Relaxed structures: InAs/In0.1875Al0.8125As0.125Sb0.875 on In0.75Al0.25As(001)

Each layer is strained to the substrate's lattice, and an alloy is one quasirandom cell.

Bulk In0.1875Al0.8125As0.125Sb0.875, strained in its (001) plane (13 Al, 2 As, 3 In and 14 Sb atoms), relaxed in r2SCAN+rVV10:
32
Lattice="8.4584 0 0 0 8.4584 0 0 0 12.704" pbc="T T T"
Al 4.233 4.231 0.798
Al 8.453 4.216 0.819
Al 4.329 0.005 0.902
In 8.368 0.019 0.904
Sb 2.126 4.205 2.372
Sb 6.328 4.218 2.379
Sb 2.21 0.026 2.485
As 6.236 0.034 2.487
Al 6.232 2.061 3.949
Al 6.318 6.426 3.854
Al 2.228 2.156 4.046
Al 2.119 6.309 3.95
As 4.256 2.196 5.461
Sb 8.436 2.178 5.453
Sb 4.248 6.263 5.477
Sb 8.423 6.277 5.455
Al 4.249 4.119 7.018
In 4.23 0.089 7.051
Al 8.442 4.222 7.119
In 0.001 8.458 7.146
Sb 2.153 4.209 8.67
Sb 6.308 4.209 8.677
Sb 2.144 0.007 8.862
Sb 6.317 0.007 8.863
Al 6.324 2.16 10.343
Al 2.155 6.301 10.342
Al 6.31 6.289 10.325
Al 2.141 2.148 10.36
Sb 8.45 2.19 11.877
Sb 8.45 6.271 11.881
Sb 4.247 2.101 11.968
Sb 4.247 6.361 11.97

A superlattice of the two layers (20 Al, 28 As, 28 In and 20 Sb atoms), relaxed in r2SCAN:
96
Lattice="8.4584 0 0 0 8.4584 0 0 0 37.6608" pbc="T T T"
In 4.227 0.074 0.681
In 4.257 4.139 0.672
In 8.426 4.216 0.721
In 0 0.009 0.772
As 2.126 4.208 2.232
As 2.139 0.02 2.281
As 6.318 0.019 2.284
As 6.327 4.207 2.289
In 2.113 2.127 3.845
In 2.136 6.331 3.803
In 6.319 6.345 3.823
In 6.342 2.111 3.865
As 0.004 2.117 5.406
As 4.223 2.119 5.412
As 0.004 6.341 5.357
As 4.223 6.34 5.402
In 0 4.242 6.948
In 0.002 8.446 6.943
In 4.229 4.232 6.968
In 4.226 8.457 6.962
As 2.109 4.234 8.517
As 6.35 4.234 8.518
As 2.108 8.456 8.514
As 6.351 8.456 8.514
In 2.11 2.114 10.072
In 6.351 2.116 10.077
In 2.111 6.347 10.075
In 6.35 6.345 10.081
As 0.006 2.121 11.646
As 4.227 2.113 11.629
As 0.005 6.342 11.646
As 4.227 6.35 11.627
In 0.004 0.002 13.199
In 4.23 -0.001 13.194
In 0.017 4.233 13.217
In 4.218 4.235 13.179
As 6.328 4.239 14.732
As 2.137 4.239 14.786
As 2.119 8.457 14.76
As 6.346 8.456 14.751
In 2.142 2.103 16.327
In 6.322 2.127 16.283
In 6.337 6.339 16.306
In 2.132 6.365 16.348
As 8.44 2.185 17.829
As 4.255 2.087 17.923
As 8.444 6.289 17.884
As 4.257 6.384 17.932
Al 4.242 4.234 19.19
Al 8.449 4.21 19.213
Al 4.323 0.009 19.326
In 8.375 0.037 19.374
Sb 2.13 4.202 20.771
Sb 6.33 4.216 20.79
Sb 2.224 0.029 20.933
As 6.22 0.038 20.923
Al 6.314 6.421 22.277
Al 6.226 2.069 22.378
Al 2.119 6.295 22.372
Al 2.232 2.17 22.474
As 4.255 2.2 23.9
Sb 8.436 2.181 23.883
Sb 4.246 6.259 23.907
Sb 8.421 6.275 23.881
In 4.228 0.086 25.49
Al 4.247 4.121 25.458
Al 8.439 4.224 25.552
In 0.002 8.457 25.582
Sb 2.147 4.21 27.108
Sb 6.309 4.209 27.117
Sb 2.142 0.008 27.311
Sb 6.317 0.006 27.31
Al 2.138 2.155 28.808
Al 6.323 2.164 28.792
Al 2.153 6.295 28.79
Al 6.311 6.282 28.775
Sb 8.448 2.203 30.332
Sb 8.449 6.255 30.337
Sb 4.244 2.113 30.42
Sb 4.246 6.344 30.422
Al 4.326 0.001 32.039
In 8.369 0.016 32.043
Al 4.231 4.229 31.985
Al 8.453 4.213 32.007
Sb 2.211 0.02 33.622
As 6.232 0.03 33.618
Sb 2.127 4.197 33.576
Sb 6.326 4.212 33.579
Al 6.316 6.451 35.021
Al 6.219 2.024 35.124
Al 2.114 6.329 35.128
Al 2.24 2.118 35.228
As 4.258 2.101 36.645
Sb 8.434 2.087 36.608
Sb 4.247 6.34 36.646
Sb 8.416 6.368 36.625
